Relaxed structures from a DFT study of interstitial H in amorphous In-Ga oxide (In:Ga = 1:2)

They can include metastable forms and reference structures, such as a clean host or a free molecule. Learned potentials proposed many of the starting structures, and made any amorphous part.

A periodic cell (Ga48HIn24O108, charge +1), relaxed in HSE06:
181
Lattice="13.0356 0 0 0 13.0356 0 0 0 13.0356" pbc="T T T"
Ga 10.931 0.48 0.126
O 3.95 2.768 0.087
O 1.163 6.428 0.115
O 6.521 4.634 0.315
O 4.391 10.719 0.281
O 11.531 2.179 0.476
Ga 0.085 3.158 0.51
O 6.267 8.664 0.502
O 3.931 5.581 0.706
O 8.876 8.278 0.692
O 3.416 8.257 0.795
Ga 10.028 9.793 0.754
H 1.121 12.093 0.776
In 2.879 1.153 0.925
Ga 4.86 4.044 1.014
In 2.548 10.08 1.207
In 5.673 12.111 1.207
O 7.235 2.313 1.436
Ga 7.975 4.08 1.396
In 10.397 6.822 1.38
O 0.574 9.333 1.432
O 1.25 12.691 1.547
O 10.919 12.612 1.722
Ga 0.946 5.86 1.841
O 0.996 3.977 1.858
O 8.95 10.668 1.947
O 11.015 8.753 2.007
O 9.137 5.332 2.094
In 7.431 9.206 2.139
O 4.308 0.237 2.199
In 4.209 6.977 2.219
O 12.243 6.181 2.321
O 7.578 12.967 2.501
Ga 9.309 12.324 2.659
O 4.805 3.713 2.814
O 6.088 10.766 2.773
O 2.282 1.76 2.94
Ga 12.524 9.188 2.941
In 12.659 12.846 2.935
O 5.963 6.157 3.039
O 2.318 6.332 2.984
O 12.481 1.835 3.113
O 2.974 10.704 3.135
Ga 7.667 1.787 3.189
O 7.575 3.807 3.414
Ga 0.937 3.014 3.459
O 9.512 1.561 3.614
O 4.887 8.399 3.577
In 2.822 12.709 3.575
O 12.546 10.905 3.692
Ga 4.587 10.131 3.754
Ga 8.843 5.19 3.996
O 7.787 8.355 3.967
Ga 5.961 4.611 4.113
In 3.892 2.514 4.239
Ga 11.104 2.582 4.152
O 10.009 6.701 4.185
O 12.598 3.948 4.447
In 12.04 6.146 4.41
O 12.917 8.105 4.377
In 6.786 12.083 4.393
Ga 6.228 7.382 4.476
O 9.324 12.146 4.506
O 6.703 1.092 4.655
O 2.227 3.798 4.73
Ga 2.66 5.639 4.669
O 1.011 12.794 4.734
O 10.006 3.977 4.844
Ga 9.328 8.198 4.987
O 3.515 0.713 5.22
O 7.339 5.836 5.186
O 4.299 6.115 5.234
O 5.034 11.073 5.239
Ga 0.374 11.143 5.322
O 5.348 3.428 5.434
O 10.438 9.59 5.434
Ga 9.386 0.74 5.491
O 11.153 1.342 5.639
O 1.156 6.147 5.614
O 7.527 10.626 5.693
O 1.582 9.859 5.752
Ga 0.997 8.02 5.947
Ga 9.295 10.955 6.086
O 5.914 8.167 6.201
Ga 1.971 0.774 6.312
O 8.511 2.146 6.397
In 0.431 4.252 6.358
O 11.675 5.656 6.407
O 0.668 2.043 6.577
In 6.431 2.097 6.578
Ga 9.669 3.519 6.632
Ga 6.013 10.011 6.61
O 2.852 8.032 6.725
O 9.025 7.558 6.781
O 12.367 11.246 6.829
Ga 4.466 7.122 6.903
O 9.263 12.592 6.989
Ga 7.436 6.19 7.101
Ga 12.062 1.539 7.234
Ga 2.747 9.85 7.224
Ga 10.281 6.255 7.347
O 12.658 8.243 7.318
Ga 11.453 9.672 7.261
O 2.083 12.172 7.271
O 8.866 4.978 7.383
O 6.157 0.23 7.485
O 5.662 5.767 7.528
O 3.269 1.535 7.58
O 11.174 3.14 7.683
O 4.443 10.538 7.682
O 9.724 10.048 7.826
In 4.164 12.693 7.801
O 0.708 4.425 8.333
O 7.018 10.106 8.28
O 6.371 3.174 8.505
Ga 8.44 8.848 8.465
In 7.925 12.655 8.537
O 3.355 4.411 8.649
In 0.489 11.572 8.633
O 12.228 0.548 8.782
Ga 5.182 4.56 8.834
O 7.524 7.216 8.764
O 4.657 7.969 8.784
Ga 2.947 2.616 8.944
O 1.847 9.719 8.857
O 10.737 6.114 9.108
O 8.723 1.516 9.244
In 11.91 4.335 9.341
O 12.086 10.059 9.274
O 1.987 7.12 9.385
In 0.229 8.221 9.374
Ga 1.801 5.297 9.601
In 5.507 10.552 9.729
Ga 7.688 2.909 9.81
Ga 6.018 7.323 9.888
Ga 3.204 8.411 9.873
O 4.271 12.34 9.858
In 10.521 0.885 10.041
O 1.531 2.611 10.132
O 9.341 8.612 10.12
O 9.487 12.056 10.16
O 6.842 12.175 10.268
O 1.439 12.368 10.264
O 4.115 2.387 10.392
O 5.644 5.525 10.379
O 0.026 5.747 10.374
O 8.314 4.503 10.533
O 11.102 2.892 10.645
In 9.456 6.546 10.637
In 10.46 10.273 10.586
In 0.539 1.026 10.92
O 6.215 8.924 10.936
O 3.724 9.982 10.864
In 5.224 0.735 11.127
O 6.822 2.194 11.318
O 2.566 4.877 11.295
Ga 2.837 11.635 11.275
O 3.899 7.53 11.439
O 0.006 8.251 11.478
O 11.835 0.166 11.592
Ga 2.847 3.084 11.618
Ga 6.958 5.125 11.641
O 7.676 6.848 11.641
Ga 8.123 12.077 11.643
Ga 12.649 6.357 12.039
O 3.48 0.086 12.248
Ga 7.639 8.642 12.249
O 8.573 10.363 12.188
O 10.794 6.63 12.321
Ga 10.694 3.462 12.369
Ga 2.913 6.342 12.428
O 9.194 0.493 12.458
Ga 4.669 8.99 12.525
O 11.326 10.273 12.538
O 1.507 10.845 12.545
O 1.354 2.117 12.672
O 12.189 4.509 12.72
Ga 0.058 9.638 12.684
O 6.673 12.994 12.693
Ga 7.789 1.704 12.832
O 8.999 3.352 12.971

A periodic cell (Ga48HIn24O108, charge -1), relaxed in r2SCAN:
181
Lattice="13.0356 0 0 0 13.0356 0 0 0 13.0356" pbc="T T T"
Ga 10.945 0.462 0.108
O 3.946 2.768 0.131
O 1.129 6.444 0.11
O 4.201 11.007 0.187
O 6.449 4.697 0.319
O 6.144 8.895 0.399
O 11.42 2.187 0.503
Ga 13.012 3.17 0.646
O 8.739 8.304 0.706
Ga 9.929 9.813 0.745
O 3.873 5.673 0.763
In 2.836 1.113 0.979
Ga 4.791 4.11 1.042
O 3.324 8.52 0.976
In 2.346 10.412 1.298
In 5.671 12.159 1.268
O 7.112 2.35 1.414
Ga 7.888 4.112 1.4
In 10.312 6.857 1.377
O 0.485 9.319 1.431
O 1.541 12.496 1.745
O 10.986 12.551 1.681
O 0.973 4.048 1.914
Ga 0.923 5.929 1.856
O 8.855 10.736 1.908
O 9.072 5.355 2.088
O 10.888 8.777 2.051
In 7.257 9.27 2.164
O 4.376 0.388 2.254
O 12.199 6.22 2.299
In 4.17 7.119 2.255
O 7.578 13.024 2.425
Ga 9.342 12.393 2.594
O 4.732 3.775 2.84
O 6.001 10.846 2.836
In 12.799 12.786 2.833
Ga 12.448 9.147 2.944
O 2.283 1.812 2.984
O 12.522 1.809 2.998
O 5.947 6.167 3.024
O 2.284 6.413 3.023
Ga 7.677 1.811 3.128
O 2.997 10.678 3.278
O 9.54 1.558 3.427
O 7.528 3.805 3.406
O 5.186 8.529 3.435
Ga 0.942 3.015 3.475
In 2.844 12.7 3.57
O 12.559 10.868 3.671
O 7.89 8.281 3.873
Ga 11.103 2.514 4.043
Ga 8.82 5.192 3.984
Ga 5.901 4.644 4.126
In 3.876 2.503 4.247
O 10.008 6.674 4.226
Ga 4.46 10.055 4.164
O 12.573 3.872 4.441
In 12.007 6.048 4.394
Ga 6.324 7.397 4.448
O 12.826 8.046 4.383
In 6.94 12.008 4.35
O 9.301 12.159 4.442
O 10.01 3.95 4.736
Ga 2.619 5.637 4.678
O 7.116 1.03 4.784
O 2.217 3.798 4.791
O 1.006 12.771 4.764
Ga 9.38 8.246 4.954
O 3.542 0.695 5.245
O 7.34 5.819 5.189
O 4.296 6.078 5.186
Ga 0.374 11.105 5.299
Ga 9.215 0.817 5.424
O 5.394 3.355 5.41
O 10.522 9.614 5.405
O 5.248 11.289 5.373
O 11.069 1.304 5.53
H 3.756 9.418 5.499
O 1.056 6.072 5.582
O 7.665 10.405 5.602
O 1.413 9.729 5.877
Ga 0.879 7.922 5.974
Ga 9.361 10.98 6.043
O 5.944 8.121 6.203
Ga 1.963 0.733 6.301
In 0.416 4.155 6.379
O 11.614 5.511 6.409
O 0.628 1.977 6.517
O 8.593 2.273 6.472
In 6.517 2.119 6.628
Ga 9.794 3.627 6.575
Ga 6.099 10.01 6.604
O 9.096 7.631 6.781
O 2.733 7.778 6.825
O 12.334 11.26 6.787
Ga 4.464 7.049 6.892
O 9.198 12.63 6.905
Ga 11.998 1.429 7.114
Ga 7.447 6.16 7.099
Ga 2.849 9.664 7.111
O 2.118 12.116 7.209
O 12.519 8.12 7.347
Ga 11.464 9.674 7.251
O 8.936 5.038 7.379
Ga 10.354 6.344 7.378
O 5.668 5.693 7.507
O 6.184 0.276 7.56
O 3.232 1.49 7.612
O 11.24 3.086 7.643
O 4.498 10.458 7.725
In 4.198 12.628 7.713
O 9.76 10.129 7.812
O 7.104 10.162 8.238
O 0.738 4.338 8.36
Ga 8.493 8.855 8.393
O 6.424 3.193 8.524
In 7.984 12.635 8.549
O 12.178 0.438 8.638
O 3.342 4.378 8.649
In 0.503 11.593 8.552
O 7.559 7.198 8.717
O 4.636 7.863 8.779
O 1.942 9.62 8.815
Ga 5.171 4.522 8.866
Ga 2.935 2.572 8.98
O 10.817 6.12 9.135
O 12.129 10.072 9.245
O 8.778 1.497 9.269
In 11.904 4.265 9.336
In 0.255 8.256 9.365
O 1.946 7.067 9.547
Ga 1.79 5.237 9.645
In 5.558 10.561 9.708
Ga 7.756 2.904 9.81
O 4.291 12.341 9.846
Ga 6.065 7.311 9.852
Ga 3.212 8.39 9.873
In 10.64 0.889 10.014
O 9.418 8.588 10.02
O 9.546 12.076 10.18
O 1.473 12.255 10.197
O 1.591 2.506 10.265
O 6.88 12.189 10.276
O 4.205 2.46 10.375
O 5.629 5.531 10.382
O 8.323 4.531 10.523
O 0.051 5.511 10.497
In 9.433 6.544 10.606
In 10.486 10.257 10.576
O 10.986 2.92 10.66
O 6.367 8.922 10.755
O 3.821 9.963 10.859
In 5.224 0.747 11.074
In 0.853 0.823 11.251
O 6.839 2.224 11.304
O 2.638 4.85 11.314
Ga 2.856 11.557 11.293
O 12.9 8.169 11.443
O 3.839 7.601 11.544
O 11.921 0.184 11.61
Ga 6.945 5.12 11.64
O 7.648 6.852 11.645
Ga 8.149 12.092 11.647
Ga 2.896 3.06 11.651
O 3.127 0.269 12.073
Ga 12.583 6.307 12.053
O 8.585 10.36 12.146
Ga 7.557 8.673 12.225
O 10.72 6.623 12.323
Ga 10.622 3.481 12.39
Ga 2.867 6.329 12.415
O 1.516 10.618 12.366
O 9.166 0.471 12.525
O 11.292 10.228 12.547
Ga 4.442 9.15 12.633
Ga 0.027 9.555 12.665
O 6.6 13.031 12.671
Ga 7.745 1.706 12.844
O 1.284 2.153 12.866
O 12.084 4.53 12.855
O 8.916 3.374 12.983

A periodic cell (Ga48HIn24O108, charge -1), relaxed in HSE06:
181
Lattice="13.0356 0 0 0 13.0356 0 0 0 13.0356" pbc="T T T"
Ga 10.948 0.465 0.119
O 3.931 2.778 0.135
O 1.128 6.432 0.114
O 4.176 11.004 0.175
O 6.462 4.674 0.305
O 6.149 8.918 0.38
O 11.436 2.186 0.514
Ga 13.019 3.179 0.624
O 8.74 8.299 0.707
Ga 9.939 9.787 0.733
O 3.892 5.678 0.758
In 2.832 1.121 0.983
Ga 4.798 4.11 1.036
O 3.33 8.533 0.998
In 5.647 12.14 1.245
In 2.34 10.419 1.302
O 7.145 2.334 1.414
Ga 7.909 4.096 1.385
In 10.318 6.851 1.38
O 0.483 9.342 1.431
O 10.994 12.57 1.697
O 1.535 12.511 1.757
O 0.944 4.043 1.918
Ga 0.912 5.92 1.857
O 8.882 10.71 1.899
O 10.911 8.762 2.033
O 9.083 5.348 2.081
O 4.365 0.371 2.225
In 7.266 9.267 2.153
O 12.2 6.225 2.315
In 4.158 7.117 2.258
O 7.619 13.017 2.422
Ga 9.355 12.35 2.599
O 4.76 3.743 2.824
O 6.04 10.853 2.789
In 12.808 12.792 2.846
Ga 12.453 9.163 2.946
O 2.283 1.83 2.975
O 5.914 6.151 3.036
O 2.283 6.398 3.009
Ga 7.697 1.787 3.126
O 12.516 1.798 3.058
O 3.019 10.707 3.257
O 7.553 3.798 3.39
O 5.217 8.534 3.383
O 9.542 1.572 3.485
Ga 0.926 3.017 3.48
In 2.854 12.716 3.569
O 12.572 10.879 3.683
O 7.89 8.273 3.863
Ga 8.837 5.185 3.981
Ga 11.103 2.521 4.087
Ga 5.938 4.611 4.093
In 3.854 2.535 4.246
O 10.014 6.672 4.218
Ga 4.43 10.01 4.164
In 6.929 11.996 4.325
In 12.016 6.083 4.405
Ga 6.32 7.392 4.429
O 12.848 8.068 4.386
O 9.315 12.15 4.445
O 12.568 3.894 4.454
Ga 2.605 5.649 4.675
O 7.099 1.009 4.77
O 2.206 3.815 4.777
O 10.004 3.952 4.776
O 1.025 12.773 4.77
Ga 9.372 8.234 4.954
O 3.526 0.733 5.23
O 7.343 5.815 5.17
O 4.26 6.116 5.196
Ga 0.389 11.117 5.31
O 5.245 11.252 5.328
Ga 9.208 0.802 5.418
O 5.399 3.356 5.391
O 10.505 9.604 5.41
H 3.757 9.311 5.45
O 11.05 1.323 5.576
O 1.061 6.094 5.588
O 7.654 10.412 5.583
O 1.45 9.759 5.883
Ga 0.894 7.949 5.986
Ga 9.341 10.971 6.042
O 5.94 8.118 6.179
Ga 1.964 0.75 6.303
In 0.397 4.19 6.384
O 11.639 5.574 6.414
O 0.63 2 6.523
O 8.554 2.238 6.483
In 6.485 2.105 6.614
Ga 9.748 3.584 6.593
Ga 6.088 10.007 6.576
O 9.097 7.614 6.774
O 12.344 11.257 6.791
Ga 4.451 7.071 6.87
O 2.722 7.808 6.851
O 9.154 12.616 6.9
Ga 12.007 1.466 7.131
Ga 7.433 6.158 7.076
Ga 2.832 9.678 7.162
Ga 11.461 9.68 7.242
O 2.096 12.156 7.247
O 8.908 5.021 7.359
Ga 10.322 6.305 7.379
O 12.56 8.169 7.363
O 5.654 5.714 7.502
O 6.151 0.291 7.577
O 3.236 1.497 7.621
O 11.226 3.113 7.646
O 4.478 10.486 7.702
O 9.755 10.118 7.802
In 4.169 12.642 7.779
O 7.073 10.112 8.211
O 0.731 4.338 8.361
Ga 8.49 8.845 8.379
O 6.412 3.198 8.521
In 7.973 12.695 8.549
O 12.162 0.455 8.64
In 0.469 11.64 8.566
O 3.346 4.375 8.672
O 7.561 7.19 8.692
O 4.625 7.88 8.771
Ga 5.174 4.54 8.856
O 1.955 9.631 8.858
Ga 2.943 2.575 8.993
O 10.776 6.071 9.134
O 8.787 1.512 9.286
In 11.903 4.262 9.344
O 12.128 10.102 9.256
In 0.28 8.309 9.37
Ga 1.778 5.245 9.645
O 1.935 7.074 9.554
In 5.573 10.544 9.696
Ga 7.735 2.905 9.818
Ga 6.067 7.32 9.802
Ga 3.216 8.381 9.89
O 4.314 12.328 9.877
In 10.644 0.888 10.032
O 9.437 8.578 9.994
O 9.563 12.082 10.186
O 1.475 12.246 10.211
O 1.598 2.486 10.268
O 6.905 12.156 10.252
O 4.199 2.438 10.392
O 5.638 5.557 10.369
O 8.304 4.523 10.535
O 0.044 5.5 10.498
In 9.455 6.554 10.624
In 10.476 10.254 10.565
O 10.997 2.913 10.661
O 6.383 8.902 10.732
O 3.846 9.959 10.859
In 5.217 0.739 11.097
In 0.874 0.812 11.265
O 6.843 2.176 11.3
O 2.626 4.843 11.313
Ga 2.863 11.541 11.312
O 12.918 8.173 11.438
O 11.935 0.211 11.624
Ga 6.944 5.151 11.636
O 3.808 7.608 11.564
Ga 8.158 12.078 11.634
Ga 2.892 3.056 11.651
O 7.689 6.853 11.66
Ga 12.592 6.313 12.045
O 3.121 0.263 12.085
O 8.591 10.345 12.127
Ga 7.556 8.672 12.217
O 10.739 6.637 12.333
Ga 10.632 3.462 12.389
Ga 2.863 6.312 12.419
O 1.519 10.613 12.374
O 9.171 0.454 12.527
O 11.29 10.212 12.529
Ga 4.434 9.148 12.644
Ga 0.028 9.556 12.663
O 6.597 12.999 12.662
Ga 7.754 1.685 12.842
O 12.079 4.528 12.844
O 1.29 2.156 12.861
O 8.931 3.352 12.978

A periodic cell (Ga48HIn24O108, charge -1), relaxed in r2SCAN:
181
Lattice="13.0356 0 0 0 13.0356 0 0 0 13.0356" pbc="T T T"
Ga 10.957 0.534 0.138
O 3.965 2.802 0.113
O 1.106 6.4 0.11
O 4.335 10.991 0.221
O 6.452 4.637 0.343
O 11.459 2.26 0.523
O 6.194 8.8 0.456
Ga 0.033 3.261 0.637
O 3.932 5.715 0.693
O 8.844 8.303 0.661
Ga 10.092 9.772 0.752
In 2.889 1.151 0.98
O 3.325 8.59 0.985
Ga 4.774 4.14 1.069
In 2.384 10.543 1.167
O 0.384 9.897 1.301
In 5.755 12.182 1.26
O 7.21 2.307 1.433
Ga 7.892 4.095 1.427
In 10.35 6.775 1.355
O 1.575 12.583 1.715
O 10.974 12.603 1.696
O 0.983 4.118 1.929
Ga 0.844 6.117 1.945
O 11.077 8.665 1.94
O 9.02 10.666 1.952
O 9.008 5.382 2.112
In 7.452 9.225 2.101
In 4.128 7.123 2.233
O 4.406 0.341 2.258
O 12.034 5.894 2.34
H 0.723 7.787 2.267
O 7.587 12.944 2.456
Ga 9.359 12.357 2.635
Ga 12.684 9.027 2.829
O 6.09 10.742 2.783
In 12.812 12.711 2.803
O 4.745 3.774 2.858
O 2.338 1.84 2.989
O 12.555 1.767 3.032
O 2.397 6.224 3.042
O 5.93 6.207 3.016
Ga 7.651 1.784 3.174
O 2.968 10.697 3.21
O 7.508 3.791 3.44
O 9.517 1.511 3.525
Ga 0.968 3.04 3.451
In 2.822 12.72 3.567
O 4.831 8.399 3.723
O 12.577 10.786 3.663
Ga 4.572 10.145 3.778
O 7.79 8.355 3.942
Ga 8.795 5.164 4.004
Ga 11.154 2.509 4.059
Ga 5.876 4.68 4.157
In 3.914 2.478 4.283
O 9.949 6.656 4.281
In 11.968 6.042 4.432
In 6.851 12.029 4.403
O 12.609 3.85 4.489
Ga 6.234 7.393 4.479
O 12.76 8.042 4.495
O 9.271 12.125 4.486
O 6.755 1.053 4.661
O 10.028 3.933 4.748
Ga 2.704 5.59 4.723
O 1.003 12.746 4.779
O 2.235 3.758 4.851
Ga 9.318 8.212 4.989
O 7.304 5.822 5.195
O 3.544 0.653 5.268
O 4.372 6.026 5.272
Ga 0.363 11.062 5.277
O 5.089 11.066 5.277
Ga 9.374 0.734 5.448
O 5.361 3.401 5.462
O 10.442 9.583 5.453
O 11.151 1.299 5.557
O 1.186 6.09 5.673
O 7.577 10.535 5.694
O 1.545 9.771 5.784
Ga 0.954 7.95 5.953
Ga 9.324 10.943 6.112
Ga 1.951 0.677 6.308
O 5.971 8.103 6.258
O 8.551 2.158 6.36
In 0.508 4.157 6.375
O 11.659 5.536 6.446
O 0.666 1.96 6.602
In 6.473 2.085 6.581
Ga 9.741 3.527 6.563
Ga 6.037 9.966 6.616
O 2.889 7.989 6.721
O 9.024 7.579 6.804
O 12.345 11.193 6.785
Ga 4.487 7.073 6.954
O 9.292 12.597 6.964
Ga 7.413 6.139 7.111
Ga 12.028 1.462 7.17
Ga 2.74 9.814 7.241
O 2.121 12.05 7.246
O 8.88 4.956 7.328
Ga 10.284 6.26 7.337
Ga 11.464 9.618 7.262
O 12.625 8.155 7.358
O 6.199 0.197 7.463
O 3.222 1.47 7.621
O 5.657 5.694 7.582
O 11.178 3.07 7.67
O 4.47 10.479 7.705
In 4.193 12.645 7.733
O 9.751 10.052 7.874
O 7.068 10.09 8.258
O 0.724 4.293 8.382
Ga 8.451 8.796 8.438
O 6.397 3.145 8.499
In 7.984 12.67 8.541
O 3.321 4.363 8.62
In 0.418 11.604 8.588
O 12.132 0.414 8.657
O 7.561 7.13 8.779
O 4.668 7.896 8.818
Ga 5.148 4.476 8.89
O 1.902 9.658 8.914
Ga 2.89 2.564 8.975
O 10.713 6.101 9.102
O 8.774 1.526 9.231
In 11.886 4.321 9.324
O 12.11 10.039 9.266
O 2.03 7.079 9.38
In 0.239 8.164 9.397
Ga 1.802 5.272 9.587
In 5.591 10.547 9.726
Ga 7.737 2.913 9.785
O 4.312 12.359 9.837
Ga 6.053 7.271 9.901
Ga 3.22 8.415 9.895
In 10.618 0.915 10.041
O 9.318 8.58 10.111
O 1.514 12.414 10.083
O 9.522 12.105 10.165
O 1.575 2.52 10.276
O 0.012 5.78 10.33
O 6.872 12.212 10.255
O 4.194 2.493 10.358
O 5.588 5.489 10.419
O 8.284 4.528 10.509
In 10.42 10.263 10.515
O 10.978 2.95 10.631
In 9.382 6.51 10.613
O 6.327 8.892 10.82
O 3.863 9.997 10.852
In 5.214 0.786 11.103
Ga 2.883 11.629 11.123
In 0.844 0.853 11.284
O 6.836 2.256 11.301
O 2.565 4.871 11.284
O 12.961 8.235 11.478
O 11.925 0.229 11.636
Ga 2.882 3.091 11.645
O 3.778 7.629 11.559
Ga 8.143 12.116 11.642
Ga 6.919 5.082 11.667
O 7.618 6.818 11.685
Ga 12.605 6.351 12.023
O 3.206 0.271 12.072
Ga 7.592 8.669 12.215
O 8.525 10.395 12.166
O 1.576 10.745 12.2
O 10.728 6.582 12.291
Ga 10.655 3.512 12.369
Ga 2.824 6.328 12.415
O 11.272 10.307 12.447
O 9.207 0.527 12.474
Ga 0.045 9.743 12.541
Ga 4.501 9.147 12.647
O 6.65 0.033 12.658
O 12.185 4.519 12.664
Ga 7.793 1.749 12.817
O 1.326 2.186 12.872
O 8.944 3.425 12.97

A periodic cell (Ga48HIn24O108, charge -1), relaxed in HSE06:
181
Lattice="13.0356 0 0 0 13.0356 0 0 0 13.0356" pbc="T T T"
Ga 10.961 0.512 0.137
O 3.948 2.807 0.125
O 1.101 6.389 0.115
O 4.304 10.995 0.242
O 6.46 4.624 0.327
O 6.2 8.842 0.431
O 11.474 2.232 0.52
Ga 0.027 3.26 0.627
O 3.939 5.721 0.701
O 8.841 8.306 0.671
Ga 10.102 9.754 0.742
In 2.879 1.155 0.983
O 3.337 8.603 1.028
Ga 4.777 4.142 1.062
In 2.369 10.545 1.187
O 0.387 9.877 1.294
In 5.731 12.177 1.256
O 7.21 2.289 1.43
Ga 7.899 4.077 1.41
In 10.351 6.772 1.356
O 1.566 12.591 1.726
O 10.983 12.607 1.707
O 0.947 4.113 1.935
Ga 0.828 6.114 1.947
O 11.077 8.66 1.941
O 9.022 10.671 1.916
O 9.015 5.37 2.093
In 7.463 9.233 2.084
O 4.395 0.342 2.242
In 4.101 7.113 2.254
H 0.735 7.789 2.274
O 12.029 5.919 2.358
O 7.588 12.932 2.455
Ga 9.364 12.344 2.63
O 4.75 3.765 2.849
Ga 12.681 9.028 2.829
O 6.096 10.736 2.76
In 12.815 12.717 2.815
O 2.325 1.857 2.977
O 2.383 6.207 3.041
O 5.905 6.203 3.023
O 12.542 1.756 3.07
Ga 7.662 1.768 3.165
O 2.985 10.729 3.212
O 7.514 3.788 3.417
O 9.514 1.519 3.525
Ga 0.938 3.04 3.454
In 2.825 12.743 3.564
O 4.826 8.399 3.716
O 12.609 10.79 3.66
Ga 4.58 10.144 3.761
O 7.79 8.352 3.918
Ga 8.799 5.161 3.988
Ga 11.137 2.504 4.078
Ga 5.891 4.663 4.133
In 3.871 2.521 4.28
O 9.939 6.661 4.264
In 11.957 6.067 4.436
In 6.873 12.002 4.381
O 12.588 3.859 4.496
Ga 6.237 7.397 4.462
O 12.767 8.051 4.499
O 9.281 12.125 4.477
O 6.886 1.01 4.709
Ga 2.677 5.595 4.73
O 2.207 3.768 4.846
O 10.01 3.931 4.755
O 1.018 12.75 4.777
Ga 9.313 8.213 4.98
O 7.303 5.823 5.179
O 3.527 0.697 5.25
O 4.341 6.012 5.282
Ga 0.388 11.069 5.277
O 5.115 11.062 5.251
Ga 9.305 0.751 5.436
O 5.382 3.37 5.425
O 10.432 9.587 5.444
O 11.096 1.312 5.577
O 1.169 6.098 5.677
O 7.583 10.514 5.672
O 1.557 9.78 5.809
Ga 0.948 7.959 5.962
Ga 9.315 10.951 6.102
O 5.952 8.104 6.234
Ga 1.952 0.698 6.308
O 8.538 2.175 6.404
In 0.473 4.175 6.375
O 11.654 5.57 6.438
O 0.651 1.966 6.584
In 6.468 2.088 6.591
Ga 9.733 3.53 6.567
Ga 6.038 9.965 6.598
O 2.874 7.981 6.732
O 9.045 7.583 6.796
O 12.356 11.205 6.772
Ga 4.477 7.069 6.927
O 9.219 12.603 6.944
Ga 7.413 6.134 7.092
Ga 12.015 1.48 7.154
Ga 11.463 9.64 7.237
O 8.876 4.966 7.316
Ga 2.754 9.797 7.257
O 2.105 12.089 7.265
Ga 10.278 6.253 7.355
O 12.636 8.193 7.373
O 6.164 0.24 7.513
O 3.215 1.476 7.633
O 5.657 5.709 7.577
O 11.186 3.094 7.66
O 4.467 10.503 7.687
In 4.171 12.657 7.786
O 9.757 10.068 7.85
O 7.053 10.049 8.233
O 0.727 4.297 8.371
Ga 8.468 8.796 8.41
O 6.396 3.165 8.512
In 7.974 12.724 8.55
O 12.115 0.432 8.639
In 0.398 11.664 8.575
O 3.332 4.367 8.651
O 7.571 7.131 8.743
O 4.645 7.894 8.806
Ga 5.157 4.5 8.892
O 1.945 9.659 8.937
Ga 2.904 2.573 8.988
O 10.709 6.048 9.111
O 8.781 1.537 9.26
In 11.898 4.293 9.332
O 12.123 10.094 9.266
O 1.999 7.085 9.425
In 0.279 8.261 9.388
Ga 1.783 5.272 9.602
In 5.609 10.53 9.716
Ga 7.725 2.915 9.807
Ga 6.063 7.284 9.833
Ga 3.229 8.402 9.918
O 4.322 12.346 9.865
In 10.627 0.906 10.046
O 9.384 8.563 10.046
O 1.499 12.388 10.11
O 9.537 12.108 10.167
O 6.891 12.174 10.238
O 1.582 2.507 10.278
O 4.189 2.468 10.378
O 5.612 5.527 10.409
O 0.019 5.684 10.375
O 8.282 4.522 10.534
In 10.423 10.264 10.507
O 10.994 2.928 10.638
In 9.425 6.523 10.628
O 6.366 8.866 10.776
O 3.901 9.992 10.863
In 5.203 0.772 11.122
Ga 2.887 11.61 11.14
In 0.858 0.849 11.29
O 6.84 2.198 11.3
O 2.583 4.866 11.288
O 12.974 8.226 11.452
O 11.936 0.235 11.635
Ga 2.881 3.086 11.649
O 3.747 7.646 11.593
Ga 8.15 12.094 11.631
Ga 6.931 5.129 11.668
O 7.687 6.824 11.709
Ga 12.609 6.343 12.019
O 3.195 0.265 12.083
O 8.545 10.367 12.121
Ga 7.589 8.668 12.206
O 1.595 10.707 12.209
O 10.752 6.621 12.303
Ga 10.655 3.473 12.374
Ga 2.821 6.314 12.423
O 11.279 10.279 12.434
O 9.203 0.49 12.495
Ga 0.054 9.722 12.535
O 12.137 4.522 12.708
Ga 4.48 9.156 12.675
O 6.641 13.026 12.651
Ga 7.793 1.717 12.82
O 1.323 2.189 12.866
O 8.951 3.378 12.976
